Relaxed structures from a DFT study of an O vacancy holding one H in amorphous Ga2O3

They can include metastable forms and reference structures, such as a clean host or a free molecule. Learned potentials proposed many of the starting structures, and made any amorphous part.

A periodic cell (Ga72HO107, charge +1), relaxed in r2SCAN:
180
Lattice="12.8654 0 0 0 12.8654 0 0 0 12.8654" pbc="T T T"
O 2.224 9.472 0.001
Ga 8.858 3.491 0.078
O 7.613 4.846 0.151
Ga 10.703 6.275 0.215
O 12.848 12.037 0.163
O 6.521 7.29 0.269
O 3.372 0.939 0.444
Ga 5.902 4.258 0.436
O 12.051 9.301 0.484
O 1.85 6.268 0.624
Ga 6.958 1.257 0.723
Ga 1.942 2.035 1
Ga 11.271 11.227 1.02
O 2.611 3.817 1.072
Ga 7.981 6.734 1.146
Ga 2.3 7.99 1.051
Ga 5.379 8.449 1.069
O 9.606 10.226 1.057
Ga 4.29 12.332 1.141
O 8.323 2.276 1.401
O 12.808 4.138 1.475
Ga 11.458 1.459 1.778
O 10.541 12.762 1.815
O 5.707 0.497 1.855
O 0.434 1.463 2.013
O 11.062 6.251 1.998
O 3.878 7.839 1.965
Ga 1.509 5.155 2.081
O 5.548 4.012 2.241
O 6.146 9.701 2.191
Ga 12.277 8.931 2.318
Ga 8.336 10.073 2.47
O 8.453 5.681 2.607
O 8.34 8.178 2.589
O 1.172 8.333 2.554
O 7.877 11.926 2.561
O 10.677 2.877 2.687
O 12.255 10.764 2.654
O 3.674 11.519 2.656
Ga 11.624 4.583 2.869
O 2.725 2.225 3.041
Ga 3.865 3.687 2.989
O 5.978 6.638 3.08
O 3.093 5.379 3.217
Ga 8.979 2.138 3.347
Ga 6.916 4.866 3.338
Ga 6.412 12.6 3.389
Ga 10.018 6.828 3.468
Ga 9.546 12.559 3.472
O 0.394 5.375 3.612
Ga 4.217 6.872 3.612
Ga 1.102 1.727 3.715
O 11.235 8.326 3.724
Ga 5.312 9.737 3.825
O 7.523 3.176 3.913
O 9.462 10.663 3.927
Ga 1.985 8.884 4.126
Ga 2.735 11.902 4.139
Ga 7.396 7.368 4.156
O 1.202 0.03 4.3
O 10.629 5.181 4.317
O 3.837 8.772 4.334
Ga 12.664 11.587 4.269
O 11.307 0.083 4.417
O 1.547 10.541 4.649
O 5.801 11.312 4.578
O 5.917 0.867 4.792
O 4.592 3.567 4.799
O 12.813 2.515 4.901
O 9.113 7.532 4.974
O 6.483 8.751 4.956
Ga 10.392 9.511 4.996
Ga 6.199 2.618 5.073
O 7.074 5.65 5.083
Ga 0.744 6.108 5.271
O 1.708 7.631 5.428
O 9.911 2.567 5.495
O 4.157 6.493 5.523
Ga 11.392 1.444 5.636
O 11.877 10.54 5.632
O 3.526 12.216 5.819
O 1.835 4.669 5.945
Ga 3.738 4.766 5.939
H 9.212 2.352 6.129
Ga 10.907 4.899 6.078
Ga 5.375 12.373 6.072
Ga 0.754 3.28 6.429
O 12.155 6.341 6.438
O 6.928 3.174 6.641
Ga 7.682 4.914 6.627
Ga 3.267 7.734 6.646
O 9.764 9.228 6.714
Ga 6.393 8.796 6.755
O 9.402 5.494 6.906
Ga 9.266 7.388 6.893
O 11.923 3.669 7.027
Ga 2.54 11.366 7.136
O 1.514 1.809 7.164
O 2.991 9.551 7.227
O 8.812 12.026 7.193
Ga 12.478 10.489 7.346
O 11.571 0.733 7.387
O 5.93 10.452 7.402
O 6.255 0.12 7.515
O 7.504 7.551 7.486
O 4.209 4.53 7.685
O 0.85 11.833 7.682
O 4.979 8.022 7.784
O 0.203 8.827 7.82
O 2.379 6.91 8.119
Ga 10.13 12.706 8.143
Ga 5.816 3.513 8.174
Ga 12.127 7.106 8.239
Ga 7.358 11.535 8.188
O 4.618 2.029 8.256
Ga 2.868 2.379 8.313
O 6.837 5.091 8.271
O 10.362 7.621 8.532
Ga 0.3 0.799 8.579
Ga 9.859 9.412 8.609
Ga 4.386 9.857 8.638
O 3.673 11.708 8.594
Ga 6.103 6.7 8.72
O 11.04 10.938 8.659
O 9.796 3.598 8.939
Ga 11.577 3.755 8.899
O 2.076 3.871 9.04
Ga 1.663 8.446 9.01
O 8.156 9.922 9.033
Ga 5.857 0.854 9.205
Ga 3.117 5.479 9.168
O 12.254 5.458 9.195
O 6.873 2.436 9.395
O 12.671 2.42 9.534
O 9.452 0.687 9.643
O 2.056 1.125 9.557
Ga 8.69 2.469 9.706
O 4.744 6.063 9.882
O 3.038 9.228 9.884
O 6.931 12.287 9.905
O 0.26 7.688 10
Ga 3.112 12.591 10.101
O 12.467 12.765 10.177
O 6.8 7.4 10.332
Ga 7.049 9.17 10.298
O 5.411 10.092 10.268
Ga 11.469 11.183 10.528
Ga 1.387 2.894 10.599
O 4.647 0.632 10.689
Ga 0.358 5.929 10.758
O 2.237 5.9 10.837
O 10.45 9.369 10.908
O 0.09 10.134 10.902
O 3.17 3.272 11.365
O 2.609 11.502 11.433
Ga 9.124 0.368 11.493
O 0.341 4.218 11.506
Ga 5.383 6.836 11.533
Ga 12.114 8.563 11.502
O 8.824 2.251 11.566
Ga 3.743 9.888 11.563
Ga 6.455 11.525 11.579
Ga 12.523 0.636 11.882
Ga 4.235 1.921 11.948
O 7.617 9.96 11.857
O 10.466 12.034 11.861
O 12.078 6.787 12.037
O 1.077 1.786 12.157
O 4.487 8.339 12.25
Ga 2.873 4.959 12.346
Ga 1.113 10.799 12.289
Ga 9.277 9.293 12.39
O 7.558 12.814 12.433
O 4.688 5.38 12.536
O 5.838 2.495 12.665
Ga 12.072 3.582 12.746
O 10.419 4.469 12.706
O 4.961 11.207 12.675
O 11.379 1.85 12.786
O 9.296 7.436 12.835

A periodic cell (Ga72HO107, charge +1), relaxed in HSE06:
180
Lattice="12.8654 0 0 0 12.8654 0 0 0 12.8654" pbc="T T T"
O 2.228 9.47 0.005
Ga 8.848 3.499 0.069
O 7.61 4.847 0.186
Ga 10.689 6.275 0.223
O 12.854 12.027 0.16
O 6.505 7.286 0.283
O 3.376 0.954 0.437
Ga 5.899 4.264 0.448
O 12.067 9.293 0.509
O 1.844 6.27 0.629
Ga 6.961 1.259 0.703
Ga 1.936 2.04 0.982
Ga 11.304 11.222 1.046
O 2.596 3.819 1.069
Ga 2.289 7.992 1.059
Ga 5.357 8.443 1.08
O 9.628 10.25 1.052
Ga 4.289 12.34 1.125
Ga 7.973 6.787 1.171
O 8.326 2.271 1.384
O 12.804 4.142 1.465
O 5.725 0.479 1.832
Ga 11.465 1.468 1.768
O 10.577 12.761 1.833
O 0.437 1.479 2.008
O 11.044 6.23 2.004
O 3.862 7.81 1.959
Ga 1.51 5.151 2.078
O 5.539 4.022 2.249
O 6.081 9.718 2.18
Ga 12.287 8.924 2.334
Ga 8.378 10.097 2.474
O 8.434 5.742 2.638
O 8.294 8.231 2.581
O 1.176 8.335 2.571
O 3.646 11.563 2.636
O 7.887 11.918 2.586
O 10.681 2.878 2.679
O 12.266 10.752 2.677
Ga 11.633 4.576 2.865
O 2.721 2.237 3.046
Ga 3.861 3.687 3.003
O 5.966 6.643 3.088
O 3.088 5.372 3.219
Ga 8.979 2.143 3.325
Ga 6.906 4.881 3.341
Ga 6.403 12.586 3.372
Ga 10.034 6.791 3.495
Ga 9.569 12.571 3.478
O 0.398 5.37 3.608
Ga 4.205 6.868 3.613
Ga 1.106 1.723 3.709
O 11.222 8.317 3.719
Ga 5.319 9.723 3.834
O 7.529 3.189 3.894
O 9.499 10.678 3.921
Ga 7.394 7.374 4.142
Ga 1.991 8.884 4.142
Ga 2.734 11.908 4.133
O 1.198 0.026 4.284
O 10.65 5.162 4.325
O 3.837 8.759 4.315
Ga 12.672 11.583 4.285
O 11.307 0.06 4.453
O 1.563 10.543 4.649
O 5.77 11.32 4.57
O 5.935 0.877 4.767
O 4.595 3.566 4.804
O 12.822 2.494 4.91
O 9.102 7.501 4.957
O 6.485 8.749 4.963
Ga 10.416 9.521 4.983
Ga 6.21 2.628 5.054
O 7.053 5.652 5.084
Ga 0.75 6.099 5.269
O 1.704 7.628 5.435
O 9.922 2.557 5.514
O 4.132 6.489 5.524
Ga 11.396 1.437 5.645
O 11.904 10.513 5.645
O 3.519 12.235 5.813
O 1.833 4.659 5.945
Ga 3.736 4.763 5.944
Ga 5.363 12.412 6.042
H 9.218 2.336 6.132
Ga 10.91 4.894 6.09
Ga 0.755 3.271 6.43
O 12.161 6.333 6.437
O 6.926 3.18 6.626
Ga 7.67 4.922 6.622
Ga 3.261 7.726 6.662
O 9.718 9.228 6.662
Ga 6.387 8.773 6.761
O 9.395 5.489 6.891
Ga 9.254 7.38 6.873
O 11.932 3.672 7.033
Ga 2.561 11.361 7.135
O 1.514 1.811 7.175
O 3.028 9.553 7.206
O 8.817 12.004 7.227
O 11.574 0.726 7.394
O 5.941 10.418 7.427
Ga 12.508 10.48 7.359
O 6.242 0.098 7.502
O 7.506 7.54 7.488
O 4.208 4.526 7.686
O 0.868 11.825 7.673
O 4.98 7.996 7.785
O 0.224 8.82 7.84
O 2.382 6.907 8.137
O 4.617 2.025 8.238
Ga 5.812 3.507 8.156
Ga 12.128 7.113 8.234
Ga 7.343 11.521 8.188
Ga 10.134 12.709 8.153
Ga 2.868 2.365 8.324
O 6.825 5.087 8.263
O 10.371 7.66 8.485
Ga 9.839 9.443 8.526
Ga 0.303 0.796 8.583
Ga 4.396 9.851 8.634
O 3.676 11.699 8.598
Ga 6.096 6.688 8.731
O 11.049 10.926 8.653
Ga 11.589 3.762 8.904
O 9.812 3.615 8.973
Ga 1.664 8.423 9.045
O 8.164 9.918 9.042
O 2.092 3.858 9.053
Ga 5.855 0.854 9.188
Ga 3.117 5.47 9.179
O 12.252 5.471 9.192
O 6.875 2.432 9.369
O 12.678 2.42 9.524
O 9.437 0.703 9.632
O 2.056 1.114 9.557
Ga 8.686 2.484 9.698
O 4.738 6.059 9.893
O 3.041 9.23 9.877
O 6.907 12.28 9.893
O 0.254 7.688 10.021
Ga 3.119 12.588 10.099
O 12.464 12.756 10.168
O 6.79 7.396 10.336
Ga 7.056 9.162 10.298
O 5.416 10.073 10.267
Ga 11.467 11.167 10.532
Ga 1.379 2.892 10.604
O 4.637 0.658 10.669
Ga 0.343 5.929 10.765
O 2.221 5.884 10.843
O 0.094 10.131 10.917
O 10.47 9.386 10.95
O 3.152 3.27 11.382
O 2.618 11.494 11.426
Ga 9.133 0.388 11.481
O 0.308 4.209 11.487
Ga 5.379 6.838 11.541
Ga 12.114 8.567 11.528
O 8.817 2.266 11.556
Ga 3.754 9.886 11.556
Ga 6.467 11.522 11.573
O 7.628 9.962 11.849
O 10.488 12.079 11.841
Ga 12.503 0.622 11.876
Ga 4.236 1.93 11.943
O 12.061 6.787 12.044
O 1.061 1.776 12.15
O 4.49 8.343 12.251
Ga 1.127 10.799 12.285
Ga 2.872 4.961 12.352
Ga 9.284 9.308 12.398
O 7.567 12.824 12.41
O 4.687 5.373 12.532
O 4.962 11.232 12.65
O 5.833 2.503 12.67
Ga 12.06 3.586 12.744
O 10.409 4.473 12.711
O 11.38 1.853 12.784
O 9.296 7.453 12.86
